Relaxed point defects in Zr2Si (I4/mcm)

Each is one defect in a periodic cell, named by the atoms that it adds and removes. Nearby atoms may have rearranged, and its site needn't be the most stable one. Unless it was free, the lattice is the bulk crystal's, which may come from another functional.

Y in place of one Zr atom (Si16YZr31), relaxed in r2SCAN:
48
Lattice="0 0 10.5958 6.6285 -6.6285 -5.2979 6.6285 6.6285 5.2979" pbc="T T T"
Zr 7.671 -4.374 -2.622
Zr 5.583 -4.36 0
Zr 7.677 -2.266 0
Zr 4.36 -1.042 0
Zr 10.991 -1.045 0
Si 0.006 0 1.322
Si 6.625 0.012 1.324
Zr 7.671 -4.374 2.622
Zr 5.569 -2.272 2.622
Zr 2.267 -1.048 2.649
Zr 8.909 -1.034 2.627
Zr 4.358 1.044 2.649
Zr 10.984 1.042 2.645
Zr 7.672 2.28 2.644
Si 6.613 0.032 3.936
Si 3.314 -3.308 3.976
Si 3.326 3.311 3.973
Si 9.938 3.311 3.976
Zr 5.552 -4.391 5.298
Y 7.646 -2.296 5.298
Zr 4.346 -1.031 5.298
Zr 10.995 -1.049 5.298
Zr 2.273 1.045 5.298
Zr 8.894 1.052 5.298
Zr 5.59 2.272 5.298
Zr 7.672 4.357 5.298
Si 3.314 -3.308 6.62
Si 3.326 3.311 6.622
Si 9.938 3.311 6.62
Si 6.613 0.032 6.66
Zr 2.267 -1.048 7.947
Zr 4.358 1.044 7.947
Zr 5.595 4.357 7.942
Zr 5.569 -2.272 7.974
Zr 8.909 -1.034 7.968
Zr 10.984 1.042 7.951
Zr 7.672 2.28 7.952
Si 3.347 3.299 9.234
Si 0.006 0 9.274
Si 6.625 0.012 9.271
Si 6.626 6.624 9.274
Zr 2.283 1.032 10.596
Zr 8.897 1.049 10.596
Zr 5.586 2.275 10.596
Zr 7.671 4.358 10.596
Si 6.626 6.624 11.917
Si 3.347 3.299 11.958
Zr 5.595 4.357 13.249

Y in place of one Si atom (Si15YZr32), relaxed in r2SCAN:
48
Lattice="0 0 10.5958 6.6285 -6.6285 -5.2979 6.6285 6.6285 5.2979" pbc="T T T"
Zr 7.717 -4.285 -2.572
Si 3.326 -3.303 -1.324
Zr 10.914 -1.089 -0.077
Zr 5.586 -4.341 0.006
Zr 7.682 -2.262 0
Zr 4.364 -1.046 0.002
Si 3.322 -3.322 1.324
Y 0 0 1.324
Si 6.628 0 1.324
Zr 7.671 -4.341 2.643
Zr 5.575 -2.262 2.649
Zr 8.893 -1.046 2.646
Zr 4.364 1.046 2.646
Zr 7.682 2.262 2.649
Zr 2.343 -1.089 2.726
Zr 10.914 1.089 2.726
Si 9.931 -3.303 3.973
Si 6.628 0 3.973
Si 3.326 3.303 3.973
Si 0 0 4.087
Zr 5.54 -4.285 5.221
Zr 7.717 4.285 5.221
Zr 7.674 -2.265 5.3
Zr 4.366 -1.054 5.298
Zr 10.969 -1.043 5.304
Zr 2.288 1.043 5.304
Zr 8.891 1.054 5.298
Zr 5.583 2.265 5.3
Si 3.306 -3.306 6.622
Si 0 0 6.622
Si 6.628 0 6.622
Si 3.306 3.306 6.622
Zr 5.583 -2.265 7.944
Zr 8.891 -1.054 7.946
Zr 2.288 -1.043 7.941
Zr 10.969 1.043 7.941
Zr 4.366 1.054 7.946
Zr 7.674 2.265 7.944
Zr 5.54 4.285 8.024
Si 0 0 9.158
Si 6.628 0 9.271
Si 9.931 3.303 9.271
Zr 2.343 1.089 10.519
Zr 8.893 1.046 10.598
Zr 5.575 2.262 10.596
Zr 7.671 4.341 10.602
Si 3.322 3.322 11.92
Zr 5.586 4.341 13.239
